Relaxed structures from a DFT study of H2O adsorbed on fluorinated wurtzite ZnO(0001), with 5.6 bridging F per nm²

They can include metastable forms and reference structures, such as a clean host or a free molecule. Learned potentials proposed many of the starting structures, and made any amorphous part.

A slab (F6H8O49Zn48), relaxed in r2SCAN+rVV10 with the first 54 atoms held:
111
Lattice="11.174 0 0 -5.587 9.677 0 0 0 28" pbc="T T F"
H 0.863 1.576 5
H 6.45 1.576 5
H 0.863 4.802 5
H 6.45 4.801 5
H 0.863 8.027 5
H 6.45 8.027 5
O 0.86 1.577 5.964
O 6.447 1.577 5.964
O 3.672 3.197 5.997
O 9.259 3.197 5.997
O 0.86 4.803 5.964
O 6.447 4.803 5.964
O -1.915 6.423 5.997
O 3.672 6.423 5.997
O 0.86 8.028 5.964
O 6.447 8.029 5.964
O -1.915 9.648 5.997
O 3.672 9.649 5.997
Zn 4.475 1.585 6.592
Zn 10.062 1.585 6.592
Zn 1.898 3.19 6.626
Zn 7.486 3.19 6.626
Zn -1.112 4.81 6.592
Zn 4.475 4.81 6.592
Zn -3.688 6.416 6.626
Zn 1.899 6.416 6.626
Zn -1.112 8.036 6.592
Zn 4.475 8.036 6.592
Zn -3.688 9.642 6.626
Zn 1.898 9.642 6.626
O 4.606 1.587 8.586
O 10.193 1.587 8.586
O 1.752 3.179 8.559
O 7.339 3.179 8.559
O -0.981 4.812 8.586
O 4.606 4.812 8.586
O 1.752 6.405 8.559
O 7.339 6.405 8.559
O -0.981 8.038 8.586
O 4.606 8.038 8.586
O -3.836 9.63 8.559
O 1.752 9.63 8.559
Zn 3.638 3.2 9.166
Zn 9.225 3.2 9.166
Zn -1.949 6.425 9.166
Zn 3.638 6.425 9.166
Zn -1.949 9.651 9.166
Zn 3.638 9.651 9.166
Zn 0.864 1.565 9.272
Zn 6.451 1.565 9.272
Zn 0.864 4.791 9.272
Zn 6.451 4.79 9.272
Zn 0.864 8.016 9.272
Zn 6.451 8.016 9.272
O 3.577 3.187 11.12
O 9.164 3.199 11.12
O -2.006 6.42 11.123
O 3.6 6.446 11.141
O -2.006 9.643 11.123
O 3.6 9.617 11.141
O 0.879 1.592 11.22
O 6.479 1.564 11.227
O 0.892 4.811 11.227
O 6.466 4.783 11.22
O 0.876 8.026 11.233
O 6.471 8.026 11.252
Zn 4.56 1.579 11.667
Zn 10.135 1.581 11.659
Zn -1.027 4.807 11.667
Zn 4.548 4.806 11.66
Zn -1.038 8.032 11.687
Zn 4.568 8.031 11.783
Zn 7.366 6.386 11.933
Zn -3.808 9.667 11.933
Zn 1.779 3.197 11.955
Zn 7.366 3.179 11.955
Zn 1.791 6.421 11.955
Zn 1.79 9.632 11.955
O 4.53 1.567 13.59
O 10.101 1.601 13.575
O -1.057 4.817 13.59
O 4.515 4.782 13.575
O -1.1 8.03 13.618
O 4.613 8.03 13.757
O 1.782 0.05 13.943
O 7.37 6.33 13.943
O 1.794 3.212 13.957
O 7.381 3.168 13.957
O 1.816 6.434 13.957
O 1.816 9.623 13.957
Zn 3.707 3.174 14.284
Zn 9.294 3.21 14.285
Zn -1.885 6.403 14.303
Zn 3.728 6.385 14.34
Zn -1.885 9.658 14.303
Zn 3.728 9.675 14.34
Zn 6.47 8.028 14.428
Zn 6.273 1.549 14.531
Zn 0.686 4.832 14.531
Zn 0.671 8.029 14.53
Zn 0.643 1.651 14.551
Zn 6.23 4.729 14.553
F 5.28 3.102 15.623
F -0.307 3.283 15.622
F -0.29 6.431 15.622
F -0.29 9.631 15.622
F 10.654 0.392 15.817
F 5.067 5.993 15.816
O 6.513 8.032 16.456
H 5.941 7.246 16.589
H 5.939 8.819 16.584

A slab (F6H8O49Zn48), relaxed in r2SCAN+rVV10 with the first 54 atoms held:
111
Lattice="11.174 0 0 -5.587 9.677 0 0 0 28" pbc="T T F"
H 0.863 1.576 5
H 6.45 1.576 5
H 0.863 4.802 5
H 6.45 4.801 5
H 0.863 8.027 5
H 6.45 8.027 5
O 0.86 1.577 5.964
O 6.447 1.577 5.964
O 3.672 3.197 5.997
O 9.259 3.197 5.997
O 0.86 4.803 5.964
O 6.447 4.803 5.964
O -1.915 6.423 5.997
O 3.672 6.423 5.997
O 0.86 8.028 5.964
O 6.447 8.029 5.964
O -1.915 9.648 5.997
O 3.672 9.649 5.997
Zn 4.475 1.585 6.592
Zn 10.062 1.585 6.592
Zn 1.898 3.19 6.626
Zn 7.486 3.19 6.626
Zn -1.112 4.81 6.592
Zn 4.475 4.81 6.592
Zn -3.688 6.416 6.626
Zn 1.899 6.416 6.626
Zn -1.112 8.036 6.592
Zn 4.475 8.036 6.592
Zn -3.688 9.642 6.626
Zn 1.898 9.642 6.626
O 4.606 1.587 8.586
O 10.193 1.587 8.586
O 1.752 3.179 8.559
O 7.339 3.179 8.559
O -0.981 4.812 8.586
O 4.606 4.812 8.586
O 1.752 6.405 8.559
O 7.339 6.405 8.559
O -0.981 8.038 8.586
O 4.606 8.038 8.586
O -3.836 9.63 8.559
O 1.752 9.63 8.559
Zn 3.638 3.2 9.166
Zn 9.225 3.2 9.166
Zn -1.949 6.425 9.166
Zn 3.638 6.425 9.166
Zn -1.949 9.651 9.166
Zn 3.638 9.651 9.166
Zn 0.864 1.565 9.272
Zn 6.451 1.565 9.272
Zn 0.864 4.791 9.272
Zn 6.451 4.79 9.272
Zn 0.864 8.016 9.272
Zn 6.451 8.016 9.272
O 3.59 3.188 11.124
O 9.178 3.199 11.126
O -1.997 6.433 11.135
O 3.589 6.404 11.135
O -1.997 9.648 11.124
O 3.592 9.639 11.126
O 0.884 1.575 11.224
O 6.479 1.574 11.229
O 0.884 4.808 11.226
O 6.463 4.801 11.235
O 0.876 8.024 11.235
O 6.47 8.017 11.226
Zn 4.56 1.58 11.694
Zn 10.144 1.58 11.675
Zn -1.029 4.815 11.68
Zn 4.551 4.79 11.718
Zn -1.036 8.047 11.719
Zn 4.558 8.022 11.68
Zn 1.787 3.192 11.936
Zn 7.374 3.191 11.941
Zn -3.801 9.634 11.932
Zn 1.787 9.635 11.94
Zn 1.784 6.416 11.952
Zn 7.371 6.41 11.952
O 4.559 1.578 13.617
O 10.115 1.579 13.607
O -1.057 4.825 13.612
O 4.528 8.01 13.611
O 4.511 4.754 13.656
O -1.076 8.082 13.658
O 1.784 3.2 13.923
O 7.411 3.198 13.943
O -3.808 9.626 13.918
O 1.824 9.631 13.941
O 1.802 6.424 13.96
O 7.39 6.404 13.96
Zn 9.322 3.201 14.293
Zn -1.868 6.439 14.3
Zn 3.719 6.396 14.3
Zn 3.736 9.634 14.293
Zn 3.684 0.018 14.368
Zn 3.689 3.139 14.371
Zn 0.706 1.576 14.48
Zn 6.324 1.576 14.492
Zn 0.694 4.808 14.515
Zn 6.278 4.787 14.538
Zn 0.691 8.043 14.539
Zn 6.28 8.02 14.512
F -0.276 3.197 15.634
F -0.286 6.435 15.639
F 5.302 6.404 15.638
F 5.312 9.643 15.635
F 5.396 0.011 15.686
F 5.386 3.151 15.682
O 3.173 1.55 16.17
H 4.077 1.535 16.525
H 2.574 1.53 16.926
